Relaxed structures from a DFT study of these cases:
- Mo(C6H6)2 adsorbed on a full inhibitor layer of aniline (bound by aniline → C6H6N* + ½ H2; 2.6 per nm²) on bare Mo(110)
- the reaction Mo(C6H6)2 → C12H11Mo* + H* (by C-H scission) at a full inhibitor layer of aniline (bound by aniline → C6H6N* + ½ H2; 2.6 per nm²) on bare Mo(110)
- Mo(C6H6)2 adsorbed on a full inhibitor layer of aniline (bound by aniline → C6H6N* + ½ H2; 2.6 per nm²), less one molecule per cell, on bare Mo(110)
- the reaction Mo(C6H6)2 → C12H11Mo* + H* (by C-H scission) at a full inhibitor layer of aniline (bound by aniline → C6H6N* + ½ H2; 2.6 per nm²), less one molecule per cell, on bare Mo(110)

They can include metastable forms and reference structures, such as a clean host or a free molecule. Learned potentials proposed many of the starting structures, and made any amorphous part.

A slab (C36H36Mo89N4), relaxed in r2SCAN+rVV10 with the first 44 atoms held:
165
Lattice="12.9631 0 0 -6.1003 11.8623 0 0 0 27.5" pbc="T T F"
Mo 6.482 0 6
Mo 9.15 0.539 6
Mo 11.819 1.078 6
Mo 1.525 1.618 6
Mo 4.194 2.157 6
Mo 6.863 2.696 6
Mo 9.532 3.235 6
Mo -0.762 3.774 6
Mo 1.906 4.314 6
Mo 4.575 4.853 6
Mo 7.244 5.392 6
Mo -3.05 5.931 6
Mo -0.381 6.47 6
Mo 2.288 7.01 6
Mo 4.957 7.549 6
Mo 7.625 8.088 6
Mo -2.669 8.627 6
Mo 0 9.166 6
Mo 2.669 9.706 6
Mo 5.338 10.245 6
Mo -4.957 10.784 6
Mo -2.288 11.323 6
Mo 0 0 8.223
Mo 2.669 0.539 8.223
Mo 5.338 1.078 8.223
Mo 8.007 1.618 8.223
Mo 10.676 2.157 8.223
Mo 0.381 2.696 8.223
Mo 3.05 3.235 8.223
Mo 5.719 3.774 8.223
Mo 8.388 4.314 8.223
Mo -1.906 4.853 8.223
Mo 0.763 5.392 8.223
Mo 3.431 5.931 8.223
Mo 6.1 6.47 8.223
Mo 8.769 7.01 8.223
Mo -1.525 7.549 8.223
Mo 1.144 8.088 8.223
Mo 3.813 8.627 8.223
Mo 6.482 9.166 8.223
Mo -3.813 9.706 8.223
Mo -1.144 10.245 8.223
Mo 1.525 10.784 8.223
Mo 4.194 11.323 8.223
Mo 11.821 1.064 10.44
Mo 1.515 1.598 10.378
Mo 6.866 2.68 10.439
Mo 9.536 3.233 10.44
Mo 4.587 4.856 10.429
Mo 2.29 6.995 10.44
Mo 4.947 7.53 10.378
Mo -2.665 8.613 10.439
Mo 0.006 9.164 10.439
Mo -4.944 10.787 10.43
Mo 6.475 0.043 10.463
Mo 9.173 0.539 10.518
Mo 4.186 2.155 10.475
Mo -0.791 3.799 10.458
Mo 1.915 4.309 10.473
Mo 7.232 5.408 10.456
Mo -3.057 5.975 10.462
Mo -0.357 6.47 10.516
Mo 7.618 8.087 10.476
Mo 2.641 9.731 10.458
Mo 5.347 10.24 10.473
Mo -2.299 11.34 10.457
Mo 0.496 2.656 12.547
Mo 8.463 4.295 12.53
Mo 3.93 8.588 12.546
Mo -1.068 10.224 12.532
Mo 2.711 0.547 12.607
Mo 3.029 3.252 12.573
Mo 5.638 3.762 12.627
Mo -1.856 4.833 12.604
Mo 3.439 5.92 12.641
Mo 6.142 6.478 12.609
Mo 6.463 9.183 12.575
Mo -3.89 9.696 12.63
Mo 1.574 10.763 12.606
Mo -6.094 11.853 12.64
Mo 7.981 1.697 12.746
Mo 10.755 2.137 12.714
Mo -1.548 7.627 12.738
Mo 1.226 8.067 12.713
Mo 5.33 1.031 12.797
Mo 0.708 5.444 12.758
Mo 8.764 6.959 12.785
Mo 4.139 11.377 12.759
N 7.359 5.88 14.334
N -2.178 11.824 14.344
N -0.706 4.612 14.396
N 2.731 10.54 14.395
C 7.074 4.462 14.475
C -2.454 10.404 14.486
C -0.642 3.186 14.565
C 2.798 9.113 14.565
C 0.775 1.15 14.723
C 0.679 2.605 14.714
C 8.16 3.509 14.676
C 4.219 7.079 14.72
C 4.12 8.535 14.713
C -1.365 9.457 14.693
C 11.273 0.939 14.797
C 5.466 2.601 14.809
C 5.74 4.015 14.789
C 1.753 6.865 14.796
C -2.967 7.564 14.826
C -4.057 8.534 14.795
C -3.788 9.949 14.796
C 12.589 0.313 14.864
C 6.551 1.627 14.85
C 7.91 2.11 14.94
C 11.145 2.385 14.854
C 3.07 6.241 14.865
C -1.613 8.053 14.935
C 1.623 8.31 14.853
H 9.089 3.941 15.032
H -0.435 9.887 15.049
H 1.727 0.758 15.069
H 5.172 6.69 15.066
H 4.507 2.326 15.24
H 1.451 3.197 15.201
H 5.036 4.696 15.239
H -0.932 5.125 15.249
H 7.952 8.247 15.227
H 4.895 9.127 15.197
H -4.497 10.624 15.249
H 3.938 0.427 15.255
H 10.472 0.373 15.265
H 6.354 0.669 15.321
H 0.952 6.297 15.262
H 7.395 6.332 15.251
H -3.165 6.605 15.295
H 2.514 11.052 15.25
H 10.348 2.826 15.436
H 3.157 5.307 15.411
H 0.825 8.749 15.436
H 6.575 11.242 15.412
H -0.908 7.499 15.546
H 8.617 1.563 15.554
H 5.171 5.978 17.623
H 6.456 3.825 17.676
C 6.98 4.773 17.724
C 6.254 5.99 17.688
C 6.943 7.23 17.749
H 6.385 8.16 17.733
H 8.947 3.863 17.845
C 8.394 4.795 17.813
C 9.083 6.032 17.881
C 8.358 7.251 17.852
H -4.078 8.197 17.9
H -2.8 6.049 17.97
Mo 7.547 5.992 19.558
H 5.321 4.626 21.161
C 6.23 5.209 21.247
H 5.208 7.124 21.177
H 7.534 3.474 21.309
C 7.484 4.556 21.33
C 6.166 6.624 21.257
H 7.309 8.468 21.349
C 8.676 5.317 21.42
C 8.611 6.733 21.434
C 7.357 7.386 21.353
H 9.636 4.818 21.465
H -3.441 7.316 21.491

A slab (C36H36Mo89N4), relaxed in r2SCAN+rVV10 with the first 44 atoms held:
165
Lattice="12.9631 0 0 -6.1003 11.8623 0 0 0 27.5" pbc="T T F"
Mo 6.482 0 6
Mo 9.15 0.539 6
Mo 11.819 1.078 6
Mo 1.525 1.618 6
Mo 4.194 2.157 6
Mo 6.863 2.696 6
Mo 9.532 3.235 6
Mo -0.762 3.774 6
Mo 1.906 4.314 6
Mo 4.575 4.853 6
Mo 7.244 5.392 6
Mo -3.05 5.931 6
Mo -0.381 6.47 6
Mo 2.288 7.01 6
Mo 4.957 7.549 6
Mo 7.625 8.088 6
Mo -2.669 8.627 6
Mo 0 9.166 6
Mo 2.669 9.706 6
Mo 5.338 10.245 6
Mo -4.957 10.784 6
Mo -2.288 11.323 6
Mo 0 0 8.223
Mo 2.669 0.539 8.223
Mo 5.338 1.078 8.223
Mo 8.007 1.618 8.223
Mo 10.676 2.157 8.223
Mo 0.381 2.696 8.223
Mo 3.05 3.235 8.223
Mo 5.719 3.774 8.223
Mo 8.388 4.314 8.223
Mo -1.906 4.853 8.223
Mo 0.763 5.392 8.223
Mo 3.431 5.931 8.223
Mo 6.1 6.47 8.223
Mo 8.769 7.01 8.223
Mo -1.525 7.549 8.223
Mo 1.144 8.088 8.223
Mo 3.813 8.627 8.223
Mo 6.482 9.166 8.223
Mo -3.813 9.706 8.223
Mo -1.144 10.245 8.223
Mo 1.525 10.784 8.223
Mo 4.194 11.323 8.223
Mo 11.821 1.064 10.44
Mo 1.515 1.598 10.378
Mo 6.867 2.68 10.439
Mo 9.536 3.233 10.439
Mo 4.587 4.856 10.429
Mo 2.289 6.996 10.439
Mo 4.947 7.53 10.377
Mo -2.665 8.612 10.439
Mo 0.006 9.164 10.438
Mo -4.944 10.787 10.43
Mo 6.475 0.043 10.464
Mo 9.174 0.539 10.517
Mo 4.186 2.155 10.475
Mo -0.791 3.799 10.458
Mo 1.915 4.309 10.472
Mo 7.233 5.408 10.456
Mo -3.057 5.975 10.463
Mo -0.358 6.47 10.516
Mo 7.618 8.087 10.476
Mo 2.641 9.731 10.458
Mo 5.347 10.241 10.473
Mo -2.299 11.34 10.457
Mo 0.497 2.657 12.546
Mo 8.461 4.295 12.533
Mo 3.929 8.588 12.544
Mo -1.069 10.225 12.533
Mo 2.711 0.549 12.608
Mo 3.029 3.252 12.573
Mo 5.64 3.763 12.627
Mo -1.857 4.832 12.604
Mo 3.437 5.921 12.639
Mo 6.14 6.48 12.609
Mo 6.462 9.184 12.575
Mo -3.889 9.697 12.63
Mo 1.575 10.763 12.606
Mo -6.094 11.853 12.641
Mo 7.982 1.697 12.745
Mo 10.754 2.137 12.713
Mo -1.548 7.627 12.739
Mo 1.224 8.067 12.712
Mo 5.33 1.03 12.796
Mo 0.708 5.444 12.758
Mo 8.762 6.959 12.787
Mo 4.14 11.376 12.759
N 7.354 5.887 14.334
N -2.177 11.822 14.342
N -0.703 4.611 14.395
N 2.733 10.541 14.395
C 7.075 4.468 14.48
C -2.453 10.401 14.484
C -0.638 3.184 14.564
C 2.8 9.114 14.565
C 0.778 1.148 14.722
C 0.682 2.603 14.712
C 8.163 3.521 14.689
C 4.218 7.078 14.712
C 4.121 8.534 14.709
C -1.364 9.455 14.693
C 11.276 0.938 14.798
C 6.557 1.631 14.847
C 5.469 2.603 14.81
C 5.74 4.017 14.789
C 1.752 6.867 14.797
C -2.967 7.562 14.828
C -4.056 8.532 14.795
C -3.787 9.946 14.795
C 12.592 0.311 14.865
C 7.915 2.118 14.941
C 11.149 2.384 14.854
C 3.068 6.241 14.861
C -1.611 8.051 14.935
C 1.624 8.313 14.853
H 9.091 3.953 15.046
H -0.434 9.885 15.049
H 1.73 0.755 15.067
H 5.169 6.688 15.059
H 4.511 2.325 15.239
H 1.456 3.194 15.2
H 5.032 4.698 15.233
H -0.921 5.124 15.25
H 7.384 6.344 15.249
H 7.953 8.247 15.227
H 4.898 9.122 15.195
H -4.497 10.621 15.249
H 3.945 0.424 15.254
H 10.474 0.373 15.267
H 6.362 0.672 15.317
H 0.951 6.301 15.265
H -3.165 6.603 15.297
H 2.517 11.054 15.25
H 10.351 2.826 15.435
H 3.155 5.307 15.408
H 0.826 8.753 15.435
H 6.576 11.239 15.411
H -0.907 7.497 15.546
H 8.621 1.568 15.553
H 6.899 3.976 17.615
H 4.932 5.529 17.619
C 7.052 5.047 17.689
C 5.939 5.926 17.683
H 9.217 4.9 17.785
C 8.366 5.573 17.775
C 6.139 7.329 17.761
H 5.284 7.996 17.757
C 8.568 6.974 17.864
H -3.391 7.377 17.931
C 7.454 7.853 17.856
H 7.61 8.924 17.923
Mo 7.168 6.356 19.541
H 6.663 3.798 21.142
H 4.739 5.394 21.136
C 6.842 4.862 21.23
C 5.752 5.767 21.226
H 9.003 4.661 21.31
C 8.169 5.352 21.325
C 5.987 7.161 21.315
H 5.154 7.854 21.296
C 8.404 6.746 21.417
C 7.313 7.65 21.412
H -3.545 7.121 21.475
H 7.495 8.717 21.465

A slab (C24H24Mo88N4), relaxed in r2SCAN+rVV10 with the first 44 atoms held:
140
Lattice="12.9631 0 0 -6.1003 11.8623 0 0 0 22.5" pbc="T T F"
Mo 6.482 0 6
Mo 9.15 0.539 6
Mo 11.819 1.078 6
Mo 1.525 1.618 6
Mo 4.194 2.157 6
Mo 6.863 2.696 6
Mo 9.532 3.235 6
Mo -0.762 3.774 6
Mo 1.906 4.314 6
Mo 4.575 4.853 6
Mo 7.244 5.392 6
Mo -3.05 5.931 6
Mo -0.381 6.47 6
Mo 2.288 7.01 6
Mo 4.957 7.549 6
Mo 7.625 8.088 6
Mo -2.669 8.627 6
Mo 0 9.166 6
Mo 2.669 9.706 6
Mo 5.338 10.245 6
Mo -4.957 10.784 6
Mo -2.288 11.323 6
Mo 0 0 8.223
Mo 2.669 0.539 8.223
Mo 5.338 1.078 8.223
Mo 8.007 1.618 8.223
Mo 10.676 2.157 8.223
Mo 0.381 2.696 8.223
Mo 3.05 3.235 8.223
Mo 5.719 3.774 8.223
Mo 8.388 4.314 8.223
Mo -1.906 4.853 8.223
Mo 0.763 5.392 8.223
Mo 3.431 5.931 8.223
Mo 6.1 6.47 8.223
Mo 8.769 7.01 8.223
Mo -1.525 7.549 8.223
Mo 1.144 8.088 8.223
Mo 3.813 8.627 8.223
Mo 6.482 9.166 8.223
Mo -3.813 9.706 8.223
Mo -1.144 10.245 8.223
Mo 1.525 10.784 8.223
Mo 4.194 11.323 8.223
Mo 11.831 1.066 10.417
Mo 1.522 1.591 10.381
Mo 6.862 2.679 10.442
Mo 9.532 3.232 10.43
Mo 4.576 4.868 10.438
Mo 7.226 5.414 10.447
Mo 4.936 7.558 10.404
Mo -2.67 8.609 10.445
Mo -4.936 10.782 10.434
Mo 6.483 0.033 10.475
Mo 9.157 0.531 10.505
Mo 4.191 2.148 10.471
Mo -0.795 3.799 10.453
Mo 1.904 4.301 10.458
Mo -3.063 5.972 10.462
Mo -0.388 6.454 10.473
Mo 2.282 7.007 10.47
Mo 7.608 8.085 10.489
Mo 0.019 9.168 10.452
Mo 2.673 9.732 10.461
Mo 5.345 10.238 10.482
Mo -2.29 11.332 10.462
Mo 0.501 2.653 12.526
Mo 8.463 4.294 12.518
Mo 3.409 5.917 12.542
Mo 1.153 8.032 12.537
Mo -1.075 10.24 12.54
Mo 2.718 0.539 12.619
Mo 3.033 3.262 12.578
Mo 5.642 3.791 12.623
Mo -1.862 4.823 12.601
Mo 6.113 6.477 12.627
Mo 3.855 8.627 12.642
Mo 6.431 9.151 12.58
Mo -3.88 9.674 12.644
Mo 4.19 11.39 12.623
Mo -6.066 11.85 12.64
Mo 7.98 1.671 12.745
Mo 10.757 2.142 12.687
Mo 0.724 5.42 12.732
Mo -1.545 7.597 12.73
Mo 1.623 10.737 12.745
Mo 5.342 1.038 12.772
Mo 8.739 6.958 12.811
N -2.095 11.749 14.319
N -0.658 4.601 14.371
N 7.303 5.963 14.369
C 7.047 4.542 14.502
H 3.052 8.113 14.471
C -2.366 10.324 14.474
C -0.608 3.171 14.553
C 11.301 0.921 14.746
C 0.804 1.131 14.736
C 0.704 2.583 14.705
C 8.139 3.598 14.695
C -1.281 9.349 14.684
C 6.53 1.708 14.825
C 11.167 2.37 14.821
C 5.44 2.679 14.803
C 5.712 4.089 14.804
C -4.017 8.501 14.82
C -3.709 9.908 14.804
N 1.969 10.592 14.798
C 12.616 0.299 14.853
C 7.894 2.188 14.926
C -2.947 7.509 14.851
C -1.583 7.965 14.942
H -0.312 9.708 15.023
H 1.754 0.741 15.091
H 9.073 4.022 15.052
C 3.628 8.836 15.124
H 4.115 0.337 15.232
H 10.485 0.345 15.179
H 4.479 2.385 15.217
H 1.489 3.186 15.156
H 4.981 4.784 15.197
H -0.83 5.128 15.226
H 6.316 0.772 15.333
H 7.263 6.437 15.274
H -3.161 6.549 15.31
H 7.993 8.252 15.276
H -4.385 10.601 15.284
H 1.536 11.336 15.339
H 10.365 2.805 15.402
H 6.583 11.211 15.374
H -0.861 7.381 15.501
H 5.12 7.369 15.549
H 8.587 1.638 15.555
C 2.957 10.011 15.552
C 4.681 8.306 15.88
C 3.39 10.594 16.764
C 5.141 8.943 17.02
H 2.882 11.486 17.122
C 4.467 10.085 17.465
H 5.975 8.542 17.583
H 4.787 10.579 18.376

A slab (C36H36Mo89N4), relaxed in r2SCAN+rVV10 with the first 44 atoms held:
165
Lattice="12.9631 0 0 -6.1003 11.8623 0 0 0 27.5" pbc="T T F"
Mo 6.482 0 6
Mo 9.15 0.539 6
Mo 11.819 1.078 6
Mo 1.525 1.618 6
Mo 4.194 2.157 6
Mo 6.863 2.696 6
Mo 9.532 3.235 6
Mo -0.762 3.774 6
Mo 1.906 4.314 6
Mo 4.575 4.853 6
Mo 7.244 5.392 6
Mo -3.05 5.931 6
Mo -0.381 6.47 6
Mo 2.288 7.01 6
Mo 4.957 7.549 6
Mo 7.625 8.088 6
Mo -2.669 8.627 6
Mo 0 9.166 6
Mo 2.669 9.706 6
Mo 5.338 10.245 6
Mo -4.957 10.784 6
Mo -2.288 11.323 6
Mo 0 0 8.223
Mo 2.669 0.539 8.223
Mo 5.338 1.078 8.223
Mo 8.007 1.618 8.223
Mo 10.676 2.157 8.223
Mo 0.381 2.696 8.223
Mo 3.05 3.235 8.223
Mo 5.719 3.774 8.223
Mo 8.388 4.314 8.223
Mo -1.906 4.853 8.223
Mo 0.763 5.392 8.223
Mo 3.431 5.931 8.223
Mo 6.1 6.47 8.223
Mo 8.769 7.01 8.223
Mo -1.525 7.549 8.223
Mo 1.144 8.088 8.223
Mo 3.813 8.627 8.223
Mo 6.482 9.166 8.223
Mo -3.813 9.706 8.223
Mo -1.144 10.245 8.223
Mo 1.525 10.784 8.223
Mo 4.194 11.323 8.223
Mo 11.823 1.063 10.444
Mo 1.526 1.603 10.387
Mo 6.868 2.673 10.448
Mo 9.537 3.219 10.411
Mo 4.601 4.881 10.412
Mo 9.872 5.941 10.444
Mo -0.393 6.429 10.446
Mo 4.945 7.563 10.412
Mo 0.014 9.138 10.425
Mo -4.933 10.803 10.432
Mo 9.166 0.516 10.493
Mo 4.205 2.157 10.48
Mo -0.785 3.793 10.461
Mo 1.928 4.317 10.47
Mo 7.237 5.423 10.473
Mo 2.266 6.993 10.475
Mo 7.631 8.103 10.494
Mo -2.669 8.606 10.456
Mo 2.664 9.714 10.471
Mo 5.36 10.258 10.468
Mo -2.286 11.345 10.496
Mo 0.361 11.852 10.487
Mo 3.029 3.288 12.534
Mo 6.443 9.214 12.546
Mo 0.002 0.02 12.641
Mo 2.72 0.581 12.62
Mo 7.932 1.67 12.609
Mo 0.476 2.644 12.57
Mo 5.681 3.834 12.626
Mo 8.463 4.281 12.599
Mo -1.931 4.846 12.593
Mo 3.464 5.953 12.606
Mo 6.131 6.511 12.639
Mo -1.599 7.568 12.592
Mo 1.144 7.974 12.596
Mo 3.876 8.591 12.584
Mo -1.044 10.166 12.64
Mo 10.721 2.149 12.686
Mo -3.847 9.744 12.678
Mo 1.552 10.737 12.672
Mo 5.32 1.146 12.83
Mo 0.692 5.405 12.836
Mo 8.753 7.076 12.843
Mo 4.139 11.441 12.755
H 2.221 9.121 13.539
N -0.783 4.653 14.336
N 3.865 0.349 14.418
C 2.466 5.538 14.427
N 7.305 6.264 14.43
C -0.706 3.243 14.548
N 2.727 11.119 14.484
C 7.129 4.847 14.587
H 1.653 7.527 14.616
H 4.565 9.142 14.608
C -2.367 10.791 14.587
C 0.679 1.188 14.75
C -1.236 8.598 14.687
C 11.181 1.031 14.837
C 6.765 1.971 14.768
C 11.087 2.471 14.837
C 0.579 2.642 14.786
C 8.098 2.57 14.751
C 5.628 2.874 14.822
C 8.278 4.021 14.794
C 5.82 4.297 14.81
C 1.401 6.438 14.766
C -2.52 7.894 14.785
C -1.152 10.046 14.803
H 8.507 0.14 14.863
C 12.48 0.369 14.873
H 1.48 3.261 14.881
C -3.722 8.714 14.871
C -3.64 10.15 14.855
H 1.619 0.791 15.105
H -0.385 8.073 15.093
H 5.048 4.96 15.167
H -0.831 5.185 15.206
H 3.656 0.876 15.269
H 6.67 1.05 15.34
H 8.829 1.994 15.304
H 4.73 2.506 15.301
H 3.474 3.805 15.334
H 9.127 4.47 15.299
H 7.051 6.787 15.267
H -2.514 6.964 15.348
H -4.453 10.719 15.286
H 10.399 0.516 15.374
H 10.297 2.974 15.368
H 8.378 8.3 15.376
H -0.341 10.504 15.359
H 6.442 11.279 15.391
C 2.822 4.644 15.543
C 3.924 9.239 15.507
C 2.991 10.278 15.583
C 0.86 6.226 16.156
H -0.03 6.775 16.458
H 4.938 7.643 16.502
C 4.216 8.448 16.607
C 2.365 10.502 16.816
C 2.923 5.209 16.86
H 1.641 11.308 16.903
H -0.709 1.504 17.048
Mo 1.079 3.983 16.956
C 1.846 6.074 17.179
H 3.735 5.001 17.547
H 1.667 0.994 17.578
C -0.163 2.175 17.697
C 3.604 8.694 17.83
C 1.216 1.915 17.924
H 11.125 3.551 17.866
C 2.677 9.727 17.925
C -0.796 3.374 18.096
H 1.77 6.545 18.151
C 1.966 2.862 18.671
H 3.847 8.091 18.696
C -0.035 4.328 18.834
H 3.008 2.681 18.9
H 2.192 9.935 18.872
C 1.305 4.006 19.195
H -0.489 5.247 19.179
H 1.899 4.759 19.701

A slab (C36H36Mo89N4), relaxed in r2SCAN+rVV10 with the first 44 atoms held:
165
Lattice="12.9631 0 0 -6.1003 11.8623 0 0 0 27.5" pbc="T T F"
Mo 6.482 0 6
Mo 9.15 0.539 6
Mo 11.819 1.078 6
Mo 1.525 1.618 6
Mo 4.194 2.157 6
Mo 6.863 2.696 6
Mo 9.532 3.235 6
Mo -0.762 3.774 6
Mo 1.906 4.314 6
Mo 4.575 4.853 6
Mo 7.244 5.392 6
Mo -3.05 5.931 6
Mo -0.381 6.47 6
Mo 2.288 7.01 6
Mo 4.957 7.549 6
Mo 7.625 8.088 6
Mo -2.669 8.627 6
Mo 0 9.166 6
Mo 2.669 9.706 6
Mo 5.338 10.245 6
Mo -4.957 10.784 6
Mo -2.288 11.323 6
Mo 0 0 8.223
Mo 2.669 0.539 8.223
Mo 5.338 1.078 8.223
Mo 8.007 1.618 8.223
Mo 10.676 2.157 8.223
Mo 0.381 2.696 8.223
Mo 3.05 3.235 8.223
Mo 5.719 3.774 8.223
Mo 8.388 4.314 8.223
Mo -1.906 4.853 8.223
Mo 0.763 5.392 8.223
Mo 3.431 5.931 8.223
Mo 6.1 6.47 8.223
Mo 8.769 7.01 8.223
Mo -1.525 7.549 8.223
Mo 1.144 8.088 8.223
Mo 3.813 8.627 8.223
Mo 6.482 9.166 8.223
Mo -3.813 9.706 8.223
Mo -1.144 10.245 8.223
Mo 1.525 10.784 8.223
Mo 4.194 11.323 8.223
Mo 11.816 1.056 10.432
Mo 1.532 1.614 10.396
Mo 9.523 3.213 10.405
Mo -0.787 3.792 10.447
Mo 4.587 4.864 10.428
Mo -0.378 6.447 10.446
Mo 4.961 7.581 10.379
Mo 0.003 9.151 10.425
Mo 5.364 10.259 10.446
Mo -4.917 10.795 10.415
Mo 9.161 0.513 10.486
Mo 4.2 2.151 10.488
Mo 6.856 2.659 10.458
Mo 1.924 4.311 10.489
Mo 7.24 5.41 10.471
Mo 9.888 5.914 10.493
Mo 2.264 7.005 10.469
Mo 7.641 8.091 10.483
Mo -2.653 8.595 10.468
Mo 2.68 9.737 10.468
Mo -2.288 11.338 10.513
Mo 0.351 11.84 10.502
Mo 3.943 8.647 12.534
Mo 6.444 9.221 12.534
Mo 12.945 0.013 12.569
Mo 2.705 0.595 12.615
Mo 7.894 1.674 12.603
Mo 10.674 2.162 12.614
Mo 0.435 2.629 12.557
Mo 5.654 3.854 12.629
Mo 8.41 4.254 12.648
Mo -1.919 4.825 12.583
Mo 3.54 6.046 12.565
Mo 6.11 6.539 12.629
Mo -1.595 7.53 12.622
Mo 1.246 7.946 12.628
Mo 2.934 3.406 12.663
Mo -3.863 9.746 12.664
Mo -1.064 10.1 12.73
Mo 1.601 10.723 12.675
Mo 5.285 1.149 12.827
Mo 0.63 5.365 12.808
Mo 8.738 7.089 12.867
Mo 4.188 11.497 12.866
H 2.407 9.111 13.526
H 0.505 9.621 13.655
C 2.42 5.102 14.175
C 1.896 6.462 14.17
N 3.76 0.29 14.446
N 7.177 6.313 14.443
N 2.749 11.156 14.526
C 0.45 1.026 14.649
C 6.997 4.9 14.573
C -2.523 10.729 14.603
C 8.041 2.668 14.702
H 8.421 0.169 14.803
C 12.128 0.381 14.776
C 10.96 1.254 14.797
C 6.721 2.012 14.752
C 0.581 2.467 14.763
C 11.111 2.703 14.781
C 5.558 2.883 14.817
C -0.553 3.299 14.764
C 8.178 4.118 14.805
C 5.704 4.311 14.808
N -0.382 4.7 14.825
C -2.757 7.815 14.782
C -1.453 8.491 14.766
C -3.934 8.672 14.818
C -3.818 10.113 14.819
H 4.692 9.331 14.917
C -1.354 9.938 14.891
H -1.292 5.142 14.989
H 1.302 0.506 15.065
H 8.808 2.118 15.231
H 1.475 2.85 15.213
H 4.897 4.94 15.151
H -0.652 7.918 15.225
H 3.543 0.816 15.293
H 4.659 2.494 15.277
H 10.334 3.285 15.253
H 6.85 6.835 15.254
H 8.143 8.295 15.313
H -4.632 10.669 15.259
H 10.145 0.905 15.413
H 6.668 1.11 15.361
H 8.95 4.572 15.421
H -2.798 6.902 15.374
H 5.972 11.334 15.364
C 1.68 7.071 15.489
H 1.21 8.049 15.523
H -0.557 10.389 15.472
C 2.602 4.583 15.555
H 2.947 3.558 15.67
C 3.075 10.5 15.73
C 4.147 9.606 15.826
C 3.005 5.435 16.628
C 2.508 6.751 16.596
Mo 0.762 5.338 16.75
C 2.406 10.842 16.916
H 1.56 11.522 16.867
H -2.179 4.504 17.078
H 5.433 8.467 17.097
C 4.582 9.139 17.057
H 2.693 7.449 17.399
H 3.613 5.073 17.451
H -1.761 6.917 17.578
H -0.573 2.729 17.728
C -1.298 4.782 17.651
C -1.037 6.16 17.849
C -0.361 3.765 17.961
C 2.838 10.364 18.147
C 3.944 9.526 18.231
C 0.171 6.511 18.534
C 0.85 4.132 18.619
H 0.389 7.549 18.751
H 1.565 3.376 18.915
C 1.03 5.487 19.011
H 2.315 10.668 19.047
H 4.298 9.174 19.193
H 1.972 5.774 19.468
